Relaxed crystal structures

Li2SiF6 (P-31m), relaxed in HSE06:
{"group": "P-31m", "cell": {"a": 4.737, "c": 4.262}, "sites": [["Si", "1a", 0, 0, 0], ["Li", "2d", "1/3", "2/3", 0.5], ["F", "6k", 0.2928, 0, 0.2294]]}

LiBF4 (Cmcm), relaxed in HSE06:
{"group": "Cmcm", "cell": {"a": 5.146, "b": 7.701, "c": 6.469}, "sites": [["Li", "4a", 0, 0, 0], ["B", "4c", 0, 0.3445, 0.25], ["F", "8f", 0, 0.2415, 0.0741], ["F", "8g", 0.2232, 0.4505, 0.25]]}

LiBF4 (I41/a), relaxed in HSE06:
{"group": "I4_1/a", "origin": 1, "cell": {"a": 4.125, "c": 17.412}, "sites": [["B", "4a", 0, 0, 0], ["Li", "4b", 0, 0, 0.5], ["F", "16f", 0.195, 0.2005, 0.9546]]}

LiBF4 (I41/amd), relaxed in HSE06:
{"group": "I4_1/amd", "origin": 2, "cell": {"a": 6.679, "c": 5.481}, "sites": [["Li", "4a", 0, 0.75, 0.125], ["B", "4b", 0, 0.25, 0.375], ["F", "16h", 0, 0.0824, 0.2222]]}

LiMgAlF6 (P312), relaxed in HSE06:
{"group": "P312", "cell": {"a": 4.835, "c": 4.304}, "sites": [["Al", "1a", 0, 0, 0], ["Li", "1d", "1/3", "2/3", 0.5], ["Mg", "1f", "2/3", "1/3", 0.5], ["F", "6l", 0.3117, 0.005, 0.2432]]}

LiBF4 (I-4), relaxed in HSE06:
{"group": "I-4", "cell": {"a": 5.084, "c": 7.407}, "sites": [["B", "2a", 0, 0, 0], ["Li", "2c", 0, 0.5, 0.25], ["F", "8g", 0.0834, 0.2084, 0.1086]]}
